Relaxed point defects in KLaSiO4 (Pnma)

Each is one defect in a periodic cell, named by the atoms that it adds and removes. Nearby atoms may have rearranged, and its site needn't be the most stable one. Unless it was free, the lattice is the bulk crystal's, which may come from another functional.

One interstitial K atom (K17La16O64Si16, charge +1), loosely relaxed in r2SCAN:
113
Lattice="0 -6.8995 -11.0107 0 6.8995 -11.0107 11.8872 -6.8995 0" pbc="T T T"
La 9.316 -5.155 -19.586
K 5.939 -3.447 -19.251
La 2.524 -1.735 -19.224
O 0.234 -1.756 -18.654
O 9.827 -7.273 -18.264
O 7.646 -5.154 -17.871
O 1.413 1.743 -17.831
O 3.837 -3.005 -17.516
O 3.779 -0.446 -17.447
O 6.16 -1.703 -17.145
K 10.475 -5.16 -16.799
Si 4.576 -1.73 -16.754
La 8.45 -1.7 -16.59
La 3.416 -5.156 -16.441
K 0.469 -0.454 -16.354
Si 7.326 -5.155 -16.274
O 5.74 -5.162 -15.926
O 8.108 -6.422 -15.532
O 8.102 -3.889 -15.527
O 4.337 -1.776 -15.153
O 10.32 -8.611 -15.132
O 10.315 -1.709 -15.128
O 2.049 -3.869 -14.775
O 2.195 3.018 -14.653
O 2.2 0.472 -14.644
O 11.699 -5.157 -14.515
Si 1.313 -5.153 -14.025
Si 1.363 1.746 -13.983
K 5.937 -6.866 -13.778
K 5.935 -3.453 -13.776
K 5.892 -0.005 -13.806
La 9.376 -5.153 -13.72
La 2.534 -1.756 -13.635
Si 10.55 -8.613 -13.526
Si 10.549 -1.7 -13.524
O 0.245 -1.698 -13.134
O 0.245 5.192 -13.137
O 9.785 -9.886 -12.789
O 9.794 -7.328 -12.789
O 9.8 -2.987 -12.782
O 9.781 -0.427 -12.79
O 1.59 -5.148 -12.425
O 1.467 1.752 -12.37
O 7.489 -5.155 -12.344
O 3.839 -7.302 -11.955
O 3.841 -3.008 -11.952
O 3.835 -0.445 -11.966
O 3.831 3.936 -11.968
O 6.181 -8.59 -11.691
O 6.182 -1.721 -11.689
Si 4.614 -8.592 -11.248
Si 4.615 -1.718 -11.246
La 8.442 -8.594 -11.096
La 8.446 -1.716 -11.098
K 0.029 -6.881 -11.03
K 11.861 -6.914 -10.97
K 0.027 -3.423 -11.024
K 11.869 -3.382 -10.964
La 3.378 1.745 -10.976
La 3.402 -5.155 -10.886
Si 7.181 1.746 -10.836
Si 7.256 -5.154 -10.738
O 5.629 1.747 -10.367
O 5.681 -5.152 -10.327
O 7.966 -10.776 -10.118
O 7.962 0.466 -10.118
O 8.03 -6.435 -10.024
O 8.031 -3.874 -10.024
O 10.278 -8.686 -9.614
O 4.404 -8.593 -9.643
O 4.407 -1.715 -9.64
O 10.277 -1.609 -9.612
O 2.081 0.467 -9.261
O 2.083 3.02 -9.256
O 2.074 -6.431 -9.155
O 2.072 -3.88 -9.154
O 11.603 -12.056 -8.928
O 11.628 -5.153 -8.884
Si 1.33 1.742 -8.516
Si 1.28 -5.156 -8.446
La 9.349 -5.158 -8.333
K 5.928 -6.874 -8.221
K 5.935 -3.43 -8.221
La 2.52 -1.675 -8.216
K 5.934 0.048 -8.236
Si 10.536 -8.645 -8.013
Si 10.535 -1.666 -8.012
O 0.235 -1.659 -7.642
O 9.825 -9.94 -7.262
O 9.743 -7.367 -7.304
O 9.741 -2.946 -7.31
O 7.522 -5.155 -6.86
O 1.583 1.739 -6.916
O 3.834 -0.409 -6.505
O 3.783 -2.968 -6.441
O 6.161 -1.705 -6.134
Si 4.576 -1.683 -5.745
K 11.794 -6.78 -5.552
K 11.785 -3.548 -5.562
La 8.454 -1.716 -5.582
La 3.422 -5.157 -5.426
K 0.46 -2.967 -5.35
Si 7.278 -5.156 -5.26
O 5.69 -5.157 -4.883
O 8.037 -6.437 -4.529
O 8.036 -3.875 -4.528
O 4.337 -1.643 -4.144
O 2.058 0.463 -3.758
O 11.611 -5.159 -3.38
La 9.338 -5.157 -2.813
K 5.889 -3.414 -2.793
La 2.53 -1.656 -2.63
O 7.41 -5.155 -1.423

One interstitial La atom (K16La17O64Si16, charge +3), loosely relaxed in r2SCAN:
113
Lattice="0 -6.8995 -11.0107 0 6.8995 -11.0107 11.8872 -6.8995 0" pbc="T T T"
O 4.43 -1.798 -20.608
La 9.288 -5.333 -19.432
K 5.867 -3.567 -19.206
La 2.509 -1.758 -19.249
O 0.23 -1.803 -18.703
O 9.835 -7.369 -18.23
O 7.532 -5.269 -17.875
O 3.737 -2.969 -17.466
O 3.781 -0.405 -17.513
O 6.108 -1.738 -17.174
Si 4.525 -1.688 -16.766
La 11.574 -3.722 -16.618
La 8.301 -1.742 -16.558
K 0.056 -3.429 -16.505
K 0.166 -0.291 -16.479
La 3.438 -5.123 -16.414
Si 7.289 -5.216 -16.277
O 5.705 -5.139 -15.898
O 8.106 -3.938 -15.579
O 7.991 -6.495 -15.494
O 10.591 -1.937 -15.253
O 4.321 -1.66 -15.165
O 10.297 -8.663 -15.087
O 1.78 3.17 -15.05
O 2.141 0.598 -14.758
O 11.572 -5.185 -14.676
O 2.093 -3.876 -14.712
Si 1.258 1.85 -14.155
Si 1.369 -5.165 -13.947
K 5.821 -6.898 -13.786
La 9.263 -5.276 -13.768
K 5.892 -3.434 -13.808
La 2.504 -1.704 -13.68
K 5.888 0.058 -13.747
Si 10.619 -1.814 -13.593
Si 10.541 -8.637 -13.487
O 0.243 -1.679 -13.122
O 0.271 5.165 -13.067
O 9.756 -0.534 -13.009
O 9.843 -3.087 -12.88
O 9.808 -9.916 -12.731
O 9.777 -7.364 -12.745
O 1.486 2.015 -12.567
O 7.4 -5.165 -12.4
O 1.579 -5.15 -12.34
O 3.82 -3.009 -12.005
O 3.79 -0.447 -11.965
O 3.836 -7.374 -11.865
O 3.914 3.87 -11.945
O 6.165 -1.718 -11.72
O 6.224 -8.603 -11.649
Si 4.597 -1.735 -11.288
Si 4.668 -8.646 -11.191
La 8.439 -1.75 -11.187
La 8.467 -8.677 -11.026
K 11.834 -6.865 -11.031
K 0.013 -3.453 -11.043
La 3.368 1.718 -10.962
La 3.416 -5.158 -10.894
K 11.813 -3.437 -10.9
Si 7.234 -5.184 -10.789
Si 7.199 1.705 -10.786
O 5.618 1.676 -10.386
O 5.677 -5.177 -10.318
O 8.036 -6.461 -10.092
O 8.032 -3.899 -10.095
O 7.971 0.396 -10.109
O 7.952 -10.837 -10.004
O 4.395 -1.773 -9.676
O 10.219 -1.667 -9.619
O 10.392 -8.765 -9.542
O 2.014 0.364 -9.279
O 2.025 -3.866 -9.205
O 2.078 2.908 -9.172
O 2.074 -6.414 -9.095
O 11.572 -12.057 -8.909
O 11.594 -5.255 -8.816
Si 1.248 -5.134 -8.478
Si 1.301 1.627 -8.462
La 9.292 -5.177 -8.398
K 5.959 -6.93 -8.264
La 2.556 -1.736 -8.324
K 5.93 -0.051 -8.26
K 6.001 -3.438 -8.247
Si 10.521 -1.751 -8.026
Si 10.482 -8.731 -7.943
O 9.575 -7.501 -7.329
O 9.76 -3.037 -7.307
O 0.127 -1.847 -7.309
O 9.8 -10.056 -7.159
O 7.535 -5.204 -6.856
O 1.543 1.522 -6.855
O 1.347 -5.006 -6.832
O 3.8 -3 -6.547
O 3.845 -0.451 -6.485
O 6.169 -1.775 -6.072
Si 4.583 -1.752 -5.76
K 11.177 -6.394 -5.648
La 8.468 -1.75 -5.557
La 3.472 -5.159 -5.475
Si 7.304 -5.196 -5.254
K 1.608 -1.222 -5.301
O 5.715 -5.174 -4.867
O 8.069 -6.493 -4.535
O 8.088 -3.938 -4.518
O 4.196 -1.809 -4.177
O 2.219 0.47 -3.585
O 11.675 -5.202 -3.351
La 9.36 -5.148 -2.767
K 5.999 -3.374 -2.795
La 2.541 -1.778 -2.438
O 7.473 -5.144 -1.371
K 11.828 -6.869 -0.019

One interstitial La atom (K16La17O64Si16, charge +2, atomic moments summing to 0.5 μB), loosely relaxed in r2SCAN:
113
Lattice="0 -6.8995 -11.0107 0 6.8995 -11.0107 11.8872 -6.8995 0" pbc="T T T"
O 4.407 -1.794 -20.606
La 9.312 -5.3 -19.275
K 5.88 -3.542 -19.228
La 2.493 -1.752 -19.226
O 0.217 -1.786 -18.684
O 9.724 -7.48 -18.322
O 7.432 -5.24 -17.854
O 3.74 -2.973 -17.459
O 3.786 -0.405 -17.514
O 6.11 -1.73 -17.192
Si 4.533 -1.688 -16.77
La 11.607 -3.723 -16.648
La 8.318 -1.756 -16.575
K 0.083 -3.37 -16.466
K 0.045 -0.18 -16.522
La 3.408 -5.129 -16.412
Si 7.217 -5.212 -16.254
O 5.635 -5.162 -15.853
O 7.923 -6.503 -15.496
O 7.982 -3.911 -15.548
O 10.54 -1.926 -15.258
O 4.341 -1.658 -15.166
O 10.286 -8.631 -15.092
O 1.898 3.132 -14.984
O 2.135 0.555 -14.765
O 2.098 -3.877 -14.687
O 11.62 -5.138 -14.563
Si 1.314 1.83 -14.115
La 9.294 -5.27 -13.862
Si 1.359 -5.165 -13.937
K 5.827 -6.901 -13.759
K 5.88 -3.45 -13.778
La 2.508 -1.692 -13.685
K 5.923 0.045 -13.737
Si 10.603 -1.816 -13.605
Si 10.535 -8.624 -13.493
O 0.238 -1.694 -13.127
O 0.265 5.153 -13.095
O 9.764 -0.528 -12.998
O 9.822 -3.081 -12.886
O 9.796 -9.908 -12.75
O 9.779 -7.352 -12.751
O 1.584 1.948 -12.526
O 7.441 -5.174 -12.422
O 1.544 -5.158 -12.328
O 3.814 -3.005 -12.002
O 3.808 -0.441 -11.969
O 3.829 -7.384 -11.875
O 3.914 3.863 -11.941
O 6.168 -1.724 -11.703
O 6.215 -8.611 -11.633
Si 4.596 -1.735 -11.285
Si 4.657 -8.648 -11.188
La 8.453 -1.762 -11.175
K 11.858 -6.857 -11.059
K 11.863 -10.361 -11.027
La 8.47 -8.678 -11.03
K 11.835 -3.497 -10.972
K 11.8 0 -10.997
La 3.405 -5.163 -10.908
La 3.415 1.709 -10.924
Si 7.239 -5.19 -10.819
Si 7.267 1.696 -10.741
O 5.672 -5.185 -10.371
O 5.675 1.663 -10.362
O 8.019 -6.468 -10.103
O 8.012 -3.906 -10.1
O 8.04 0.386 -10.076
O 8 -10.829 -9.973
O 4.382 -1.764 -9.675
O 10.391 -8.689 -9.573
O 10.254 -1.836 -9.639
O 2.032 0.37 -9.265
O 2.036 -3.868 -9.237
O 2.079 2.918 -9.16
O 2.079 -6.423 -9.118
O 11.591 -12.056 -8.892
O 11.599 -5.26 -8.86
Si 1.273 -5.135 -8.489
Si 1.294 1.631 -8.467
La 9.295 -5.18 -8.418
K 5.952 -6.919 -8.279
K 5.979 -3.45 -8.268
La 2.539 -1.745 -8.308
K 5.965 -0.076 -8.27
Si 10.483 -8.663 -7.97
Si 10.512 -1.839 -8.037
O 9.579 -7.431 -7.355
O 0.134 -1.789 -7.371
O 9.812 -3.124 -7.261
O 9.774 -9.966 -7.198
O 7.516 -5.187 -6.864
O 1.421 -4.995 -6.855
O 1.506 1.535 -6.855
O 3.804 -2.999 -6.546
O 3.835 -0.45 -6.495
O 6.164 -1.775 -6.096
Si 4.58 -1.745 -5.767
K 11.135 -6.343 -5.65
La 8.456 -1.746 -5.57
La 3.474 -5.154 -5.463
Si 7.308 -5.193 -5.26
K 1.561 -1.197 -5.299
O 5.725 -5.181 -4.849
O 8.085 -6.487 -4.553
O 8.085 -3.932 -4.518
O 4.22 -1.786 -4.179
O 2.21 0.47 -3.568
O 11.67 -5.189 -3.356
La 9.36 -5.152 -2.772
K 6.004 -3.389 -2.777
La 2.545 -1.795 -2.469
O 7.513 -5.15 -1.336

One interstitial Si atom (K16La16O64Si17, charge +4), loosely relaxed in r2SCAN:
113
Lattice="0 -6.8995 -11.0107 0 6.8995 -11.0107 11.8872 -6.8995 0" pbc="T T T"
La 9.457 -5.182 -19.507
La 2.707 -1.768 -19.317
K 6.203 -3.309 -19.204
O 0.358 -1.832 -18.784
O 7.804 -5.24 -17.87
O 1.7 1.55 -17.905
O 10.354 -7.235 -17.547
O 3.976 -3.045 -17.521
O 3.824 -0.474 -17.415
O 6.237 -1.678 -17.007
K 11.758 -3.65 -16.931
Si 4.629 -1.744 -16.714
K 1.215 -0.827 -16.567
La 8.536 -1.754 -16.53
La 3.49 -5.177 -16.435
Si 7.552 -5.226 -16.286
Si 10.215 -6.908 -15.953
O 6.004 -5.453 -15.896
O 8.637 -6.51 -15.695
O 8.219 -3.99 -15.45
O 11.293 -5.834 -15.37
O 10.392 -8.372 -15.214
O 4.291 -1.819 -15.127
O 2.023 -3.861 -14.89
O 10.275 -1.813 -14.919
O 1.554 2.928 -14.934
O 1.962 0.441 -14.476
Si 0.846 1.601 -14.307
Si 1.319 -5.126 -14.062
K 6.005 -7.016 -13.786
K 5.976 -3.508 -13.755
K 6.012 -0.142 -13.842
La 2.536 -1.852 -13.571
Si 10.547 -8.535 -13.502
La 9.509 -4.897 -13.489
Si 10.551 -1.636 -13.332
O 0.222 -1.684 -13.148
O 0.246 5.305 -12.968
O 9.748 -9.834 -12.949
O 9.755 -7.256 -12.87
O 0.072 1.845 -12.935
O 9.774 -0.355 -12.632
O 1.58 -4.964 -12.469
O 9.828 -2.857 -12.458
O 7.544 -5.17 -12.32
O 7.423 1.65 -12.343
O 3.814 -7.388 -12.059
O 3.893 -0.381 -12.021
O 3.711 3.846 -11.976
O 3.878 -2.956 -11.901
O 6.142 -8.721 -11.795
O 6.223 -1.697 -11.642
Si 4.581 -8.666 -11.337
La 8.386 -8.559 -11.154
Si 4.646 -1.645 -11.233
K 11.847 -6.846 -10.992
K 0.052 -6.747 -10.987
La 3.437 -5.205 -10.985
K 0.032 -3.334 -10.929
La 8.395 -1.573 -10.884
La 3.534 1.692 -10.879
K 0.069 3.656 -10.817
Si 7.276 -5.134 -10.715
Si 7.222 1.796 -10.75
O 5.693 -5.155 -10.362
O 5.659 1.927 -10.276
O 8.121 -10.754 -10.132
O 8.022 -6.42 -9.974
O 8.052 -3.85 -9.989
O 7.861 0.523 -9.926
O 4.493 -8.616 -9.716
O 10.216 -8.483 -9.683
O 4.398 -1.524 -9.638
O 2.152 -6.499 -9.29
O 2.06 0.444 -9.322
O 2.18 2.972 -9.256
O 2.234 -3.927 -9.186
O 10.091 -0.871 -9.154
O 11.753 -11.996 -8.834
O 11.667 -5.088 -8.829
Si 1.46 -5.22 -8.494
Si 1.382 1.719 -8.508
K 5.754 -3.441 -8.359
La 9.387 -5.179 -8.346
La 2.486 -1.702 -8.226
Si 10.468 -8.554 -8.086
K 5.937 -6.773 -8.126
K 5.837 0.203 -8.095
Si 10.684 -1.505 -7.809
O 0.176 -1.708 -7.737
O 9.667 -9.84 -7.411
O 9.762 -7.288 -7.262
O 9.79 -2.798 -7.33
O 1.688 1.66 -6.918
O 7.647 -4.709 -6.707
O 3.756 -3.065 -6.511
O 3.734 -0.486 -6.398
O 6.065 -1.754 -6.197
K 11.801 -3.732 -5.666
La 8.159 -2.253 -5.745
Si 4.482 -1.797 -5.748
La 3.382 -5.121 -5.359
K 0.087 -0.181 -5.447
Si 7.28 -5.172 -5.18
O 5.691 -5.279 -4.917
O 8.132 -6.436 -4.598
O 7.901 -3.908 -4.263
O 4.303 -1.934 -4.148
O 2.146 0.478 -3.689
O 11.62 -5.216 -3.434
La 9.363 -5.199 -2.728
K 5.786 -3.645 -2.664
La 2.423 -1.738 -2.707

One interstitial Si atom (K16La16O64Si17, charge +3, atomic moments summing to 0.4 μB), loosely relaxed in r2SCAN:
113
Lattice="0 -6.8995 -11.0107 0 6.8995 -11.0107 11.8872 -6.8995 0" pbc="T T T"
La 9.456 -5.213 -19.506
La 2.718 -1.762 -19.316
K 6.198 -3.31 -19.21
O 0.417 -1.818 -18.754
O 7.791 -5.175 -17.864
O 1.704 1.523 -17.912
O 10.374 -7.242 -17.566
O 3.979 -3.049 -17.512
O 3.826 -0.483 -17.4
K 11.773 -3.661 -16.951
O 6.238 -1.685 -17.002
Si 4.633 -1.753 -16.702
La 8.545 -1.752 -16.54
K 1.223 -0.858 -16.521
La 3.499 -5.184 -16.435
Si 7.548 -5.196 -16.279
Si 10.225 -6.902 -15.962
O 6.004 -5.441 -15.885
O 8.641 -6.484 -15.72
O 11.297 -5.814 -15.355
O 8.207 -3.971 -15.42
O 10.417 -8.364 -15.214
O 4.301 -1.819 -15.112
O 2.029 -3.857 -14.896
O 10.246 -1.796 -14.901
O 1.541 2.939 -14.931
O 1.968 0.461 -14.461
Si 0.843 1.616 -14.291
Si 1.326 -5.116 -14.055
K 5.988 -7.091 -13.87
K 6.046 -0.134 -13.823
K 5.992 -3.526 -13.71
La 2.543 -1.856 -13.562
Si 10.564 -8.531 -13.51
La 9.502 -4.892 -13.466
Si 10.492 -1.62 -13.305
O 0.238 -1.684 -13.143
O 9.765 -9.831 -12.96
O 9.783 -7.252 -12.865
O 0.062 1.861 -12.921
O 0.19 5.315 -12.93
O 9.718 -0.332 -12.629
O 1.592 -4.939 -12.464
O 9.778 -2.85 -12.438
O 7.521 -5.283 -12.34
O 3.811 -7.391 -12.056
O 3.899 -0.38 -12.019
O 3.707 3.847 -11.965
O 3.881 -2.949 -11.886
O 6.139 -8.732 -11.815
O 6.226 -1.699 -11.604
Si 4.587 -8.667 -11.338
La 8.386 -8.553 -11.164
Si 4.648 -1.638 -11.215
K 11.859 -6.836 -10.991
K 0.009 -6.684 -11.02
La 3.443 -5.206 -10.984
K 0.027 -3.33 -10.923
La 3.555 1.695 -10.857
La 8.386 -1.607 -10.762
Si 7.245 1.837 -10.773
K 0.031 3.679 -10.779
Si 7.274 -5.203 -10.732
O 5.695 -5.154 -10.357
O 5.685 1.927 -10.276
O 8.125 -10.717 -10.124
O 7.985 -6.485 -9.957
O 8.103 -3.939 -10.048
O 7.916 0.564 -9.983
O 4.508 -8.608 -9.718
O 10.228 -8.473 -9.691
O 4.369 -1.513 -9.628
O 2.141 -6.501 -9.312
O 2.07 0.447 -9.325
O 2.183 2.977 -9.258
O 2.235 -3.932 -9.183
O 10.199 -0.886 -9.184
O 11.752 -11.984 -8.829
O 11.679 -5.094 -8.842
Si 1.457 -5.228 -8.499
Si 1.389 1.721 -8.513
La 9.4 -5.186 -8.354
K 5.778 -3.401 -8.359
La 2.471 -1.699 -8.229
Si 10.469 -8.558 -8.094
K 5.934 -6.755 -8.103
K 5.893 0.132 -8.08
Si 10.734 -1.527 -7.817
O 0.177 -1.714 -7.742
O 9.675 -9.847 -7.422
O 9.774 -7.291 -7.263
O 9.898 -2.852 -7.344
O 1.691 1.664 -6.921
O 7.628 -4.758 -6.775
O 3.707 -3.075 -6.518
O 3.672 -0.502 -6.368
O 5.993 -1.763 -6.054
La 8.139 -2.204 -5.905
K 11.8 -3.746 -5.655
Si 4.407 -1.819 -5.708
K 0.1 -0.191 -5.447
La 3.382 -5.112 -5.348
Si 7.285 -5.161 -5.225
O 5.693 -5.278 -4.945
O 8.128 -6.432 -4.623
O 7.925 -3.892 -4.356
O 4.159 -1.983 -4.12
O 2.145 0.482 -3.674
O 11.628 -5.216 -3.425
La 9.354 -5.18 -2.764
K 5.794 -3.595 -2.743
La 2.366 -1.741 -2.665
O 7.416 -5.154 -1.362

O in place of one K atom (K15La16O65Si16, charge -1), loosely relaxed in r2SCAN:
112
Lattice="0 -6.8995 -11.0107 0 6.8995 -11.0107 11.8872 -6.8995 0" pbc="T T T"
O 11.157 -5.747 -20.803
O 4.373 -1.747 -20.693
O 11.753 -5.297 -19.494
La 9.32 -5.222 -19.367
K 5.934 -3.452 -19.294
La 2.517 -1.752 -19.216
O 0.237 -1.747 -18.644
O 9.755 -7.409 -18.301
O 7.437 -5.2 -17.873
O 3.85 -3.002 -17.518
O 3.823 -0.44 -17.475
O 6.177 -1.711 -17.199
Si 4.603 -1.722 -16.774
La 8.46 -1.742 -16.64
K 0.027 0.038 -16.599
La 3.429 -5.186 -16.498
K 0.028 -3.43 -16.513
Si 7.252 -5.188 -16.267
O 5.677 -5.191 -15.833
O 8.019 -3.9 -15.558
O 8.031 -6.46 -15.54
O 10.269 -1.795 -15.179
O 4.393 -1.741 -15.169
O 10.357 -8.571 -15.128
O 2.107 -3.883 -14.854
O 2.115 0.429 -14.719
O 2.12 2.995 -14.731
O 11.653 -5.194 -14.476
Si 1.365 -5.162 -14.091
Si 1.331 1.718 -14.022
K 5.948 -6.933 -13.778
La 9.387 -5.175 -13.846
K 5.957 -3.47 -13.752
K 6.029 -0.064 -13.776
La 2.521 -1.762 -13.702
Si 10.536 -1.754 -13.576
Si 10.564 -8.61 -13.523
O 0.242 5.174 -13.277
O 0.255 -1.745 -13.112
O 9.712 -0.498 -12.89
O 9.776 -9.893 -12.828
O 9.805 -7.335 -12.783
O 9.836 -3.044 -12.797
O 1.681 -5.108 -12.517
O 7.515 -5.214 -12.392
O 1.524 1.735 -12.415
O 3.869 -7.365 -12.024
O 3.861 -3.014 -12.009
O 3.869 -0.455 -12.027
O 3.839 3.875 -12.014
O 6.194 -8.659 -11.68
O 6.205 -1.743 -11.653
Si 4.611 -8.651 -11.285
Si 4.621 -1.735 -11.28
K 11.861 -10.515 -11.103
La 8.476 -8.65 -11.088
La 8.519 -1.714 -11.095
K 11.873 -6.9 -11.026
La 3.399 -5.22 -11.007
La 3.406 1.707 -10.984
K 0.133 3.716 -10.996
Si 7.266 -5.206 -10.791
Si 7.245 1.716 -10.771
O 5.679 -5.209 -10.41
O 5.659 1.728 -10.386
O 8.005 -3.921 -10.061
O 7.997 -10.801 -10.038
O 8.025 -6.484 -10.048
O 7.966 0.422 -10.034
O 4.353 -1.726 -9.68
O 10.351 -8.676 -9.65
O 10.191 -1.987 -9.537
O 2.065 -3.886 -9.274
O 2.089 0.426 -9.267
O 2.135 2.984 -9.249
O 2.294 -6.428 -9.118
O 11.648 -5.149 -8.966
Si 1.332 1.716 -8.544
Si 1.538 -5.174 -8.424
La 9.375 -5.119 -8.379
K 5.908 -6.872 -8.27
K 5.948 -3.452 -8.307
K 5.929 -0.024 -8.286
La 2.508 -1.721 -8.199
Si 10.553 -8.637 -8.043
Si 10.528 -1.806 -7.977
O 0.242 -1.72 -7.613
O 9.78 -7.341 -7.355
O 9.79 -9.914 -7.31
O 9.83 -3.069 -7.143
O 7.528 -5.151 -6.866
O 1.553 1.701 -6.94
O 1.706 -5.066 -6.834
O 3.876 -3.033 -6.517
O 3.852 -0.469 -6.511
O 6.2 -1.737 -6.173
Si 4.618 -1.749 -5.78
La 8.47 -1.741 -5.553
K 11.832 -6.89 -5.521
K 0.023 -3.434 -5.512
La 3.499 -5.17 -5.351
Si 7.339 -5.18 -5.257
O 5.763 -5.204 -4.824
O 8.116 -6.465 -4.562
O 8.079 -3.905 -4.502
O 4.372 -1.76 -4.179
O 2.106 0.447 -3.815
O 11.663 -5.157 -3.437
La 9.406 -5.209 -2.788
K 5.961 -3.463 -2.756
La 2.498 -1.696 -2.688
O 7.502 -5.184 -1.36

O in place of one K atom (K15La16O65Si16, charge -3), loosely relaxed in r2SCAN:
112
Lattice="0 -6.8995 -11.0107 0 6.8995 -11.0107 11.8872 -6.8995 0" pbc="T T T"
La 9.445 -5.316 -19.682
K 6.063 -3.346 -19.228
La 2.547 -1.708 -19.206
O 0.288 -1.795 -18.57
O 9.844 -7.356 -18.244
O 7.599 -5.168 -17.908
O 3.901 -3.028 -17.546
O 3.853 -0.473 -17.43
O 6.212 -1.703 -17.117
K 11.828 -3.746 -16.8
Si 4.626 -1.766 -16.749
La 8.53 -1.755 -16.6
K 0.121 -0.059 -16.559
La 3.408 -5.153 -16.464
Si 7.308 -5.181 -16.323
O 5.701 -5.202 -15.968
O 8.023 -6.47 -15.551
O 8.007 -3.906 -15.529
O 10.443 -2.158 -15.3
O 4.375 -1.853 -15.152
O 10.359 -8.528 -15.072
O 2.064 -3.872 -14.856
O 2.092 2.987 -14.754
O 2.169 0.413 -14.673
O 11.669 -5.277 -14.534
Si 1.373 -5.149 -14.032
Si 1.326 1.7 -14.04
La 9.405 -5.231 -13.865
K 6.119 -0.203 -13.895
K 5.921 -6.933 -13.842
K 6.036 -3.49 -13.691
Si 10.547 -1.975 -13.688
La 2.545 -1.793 -13.642
Si 10.577 -8.601 -13.467
O 9.455 -0.819 -13.283
O 0.201 5.233 -13.261
O 0.271 -1.78 -13.062
O 9.753 -9.84 -12.76
O 9.987 -3.235 -12.795
O 9.861 -7.308 -12.715
O 1.757 -5.019 -12.476
O 7.519 -5.298 -12.373
O 1.475 1.763 -12.427
O 7.204 1.544 -12.281
O 3.874 -7.318 -12.035
O 3.931 -2.978 -11.97
O 3.921 -0.421 -12.03
O 3.782 3.93 -11.967
O 6.178 -8.64 -11.729
O 6.276 -1.708 -11.631
Si 4.611 -8.601 -11.285
Si 4.698 -1.679 -11.261
La 8.452 -8.625 -11.067
La 8.665 -1.294 -11.089
O 9.857 1.005 -11.141
K 11.754 -10.757 -11.027
K 0.02 -0.023 -10.99
La 3.367 1.722 -10.979
K 0.089 3.705 -10.968
La 3.45 -5.186 -10.932
Si 7.32 -5.176 -10.767
Si 7.052 1.711 -10.679
O 5.735 -5.121 -10.348
O 5.488 1.897 -10.227
O 7.897 -10.788 -10.092
O 8.134 -3.917 -10.09
O 8.011 -6.483 -9.99
O 7.59 0.408 -9.809
O 10.369 -8.663 -9.673
O 4.419 -8.547 -9.674
O 4.379 -1.637 -9.665
O 10.311 -1.776 -9.527
O 2.19 -6.463 -9.21
O 2.15 -3.903 -9.22
O 2.092 0.444 -9.216
O 2.127 3.009 -9.205
O 11.654 -5.134 -8.958
O 11.75 -12.037 -8.578
Si 1.327 1.736 -8.505
Si 1.462 -5.201 -8.442
La 9.376 -5.119 -8.363
K 6.122 -3.232 -8.376
K 5.927 -6.77 -8.166
La 2.52 -1.753 -8.193
Si 10.547 -8.652 -8.061
K 5.723 0.211 -8.07
Si 10.585 -1.748 -7.945
O 0.24 -1.754 -7.619
O 9.727 -9.917 -7.396
O 9.813 -7.342 -7.351
O 9.821 -3.021 -7.199
O 1.846 -5.234 -6.866
O 1.519 1.711 -6.895
O 7.575 -5.045 -6.834
O 3.923 -3.056 -6.534
O 3.742 -0.505 -6.402
O 6.172 -1.659 -6.121
Si 4.594 -1.77 -5.741
La 8.479 -1.737 -5.539
K 11.837 -6.975 -5.413
K 11.758 -3.542 -5.423
La 3.55 -5.171 -5.335
Si 7.421 -5.141 -5.209
O 5.821 -5.231 -4.814
O 8.206 -6.452 -4.604
O 8.077 -3.837 -4.448
O 4.349 -1.846 -4.141
O 2.149 0.465 -3.735
O 11.672 -5.204 -3.32
K 5.964 -3.515 -2.725
La 2.466 -1.717 -2.675
La 9.467 -5.329 -2.285
